Relaxed structures from a DFT study of a free-standing (100) film of 7 cation layers cut from tetragonal (P42/nmc) ZrO2; indexed on a 3.6 × 3.6 × 5.2 Å cell, bare

They can include metastable forms, forms that only their symmetry keeps from distorting, and reference structures, such as a clean host or a free molecule. Many lattices were held, and may come from another functional. Learned potentials proposed many of the starting structures, and made any amorphous part.

A film (28 O and 14 Zr atoms), relaxed in r2SCAN+rVV10:
42
Lattice="5.2038 0 0 0 7.1895 0 0 0 25.9" pbc="T T F"
O 3.191 5.363 6.99
O 1.033 1.694 7.344
O 3.477 1.839 7.553
Zr 2.325 3.694 7.694
O 0.892 5.425 7.705
Zr 2.264 7.112 7.711
Zr 4.949 1.789 8.921
O 3.654 6.997 9.233
O 3.653 3.812 9.268
O 1.059 0.137 9.447
O 1.049 3.447 9.38
Zr 0.004 5.389 9.51
O 4.204 1.79 10.987
O 1.515 5.373 11.037
Zr 2.614 3.593 11.171
Zr 2.613 7.183 11.172
O 4.1 5.432 11.276
O 1.708 1.807 11.402
Zr 5.195 1.79 12.792
O 3.664 3.616 12.936
O 1.04 7.183 12.926
O 3.664 0.02 12.964
O 1.04 3.588 12.975
Zr 5.194 5.384 13.109
O 1.707 5.402 14.5
O 4.098 1.838 14.624
Zr 2.611 3.588 14.728
Zr 2.612 7.188 14.728
O 1.513 1.777 14.863
O 4.202 5.384 14.913
Zr 0.001 1.794 16.391
O 1.057 3.731 16.45
O 1.046 7.042 16.523
O 3.65 0.218 16.631
O 3.651 3.403 16.669
Zr 4.945 5.383 16.979
Zr 2.325 0.099 18.207
O 0.888 1.834 18.196
Zr 2.257 3.517 18.189
O 3.473 5.437 18.347
O 1.03 5.281 18.557
O 3.187 1.765 18.91

A film (28 O and 14 Zr atoms), relaxed in r2SCAN+rVV10:
42
Lattice="5.2038 0 0 0 7.1895 0 0 0 25" pbc="T T F"
O 0.952 1.797 6.993
O 3.412 1.799 7.045
O 0.952 5.392 6.993
O 3.412 5.394 7.046
Zr 2.094 0 7.322
Zr 2.094 3.595 7.322
Zr 4.748 1.798 8.591
Zr 4.748 5.393 8.591
O 0.747 0 8.851
O 3.386 0.002 8.87
O 0.746 3.595 8.851
O 3.386 3.596 8.87
O 4.156 1.8 10.646
O 4.156 5.394 10.646
O 1.575 1.797 10.804
Zr 2.538 3.594 10.804
O 1.576 5.392 10.804
Zr 2.538 7.188 10.804
O 1.036 0 12.502
O 3.672 0.002 12.501
Zr 5.186 1.797 12.499
O 1.036 3.594 12.502
O 3.672 3.597 12.501
Zr 5.185 5.392 12.5
Zr 2.54 0 14.202
O 1.58 1.798 14.2
Zr 2.54 3.595 14.202
O 1.58 5.392 14.199
O 4.161 1.798 14.356
O 4.161 5.393 14.356
O 0.761 0 16.148
O 3.399 0.001 16.132
O 0.761 3.595 16.148
O 3.4 3.596 16.132
Zr 4.761 1.798 16.408
Zr 4.761 5.393 16.408
Zr 2.107 0 17.679
Zr 2.108 3.595 17.679
O 0.964 1.797 18.007
O 3.424 1.799 17.955
O 0.964 5.392 18.007
O 3.424 5.393 17.955
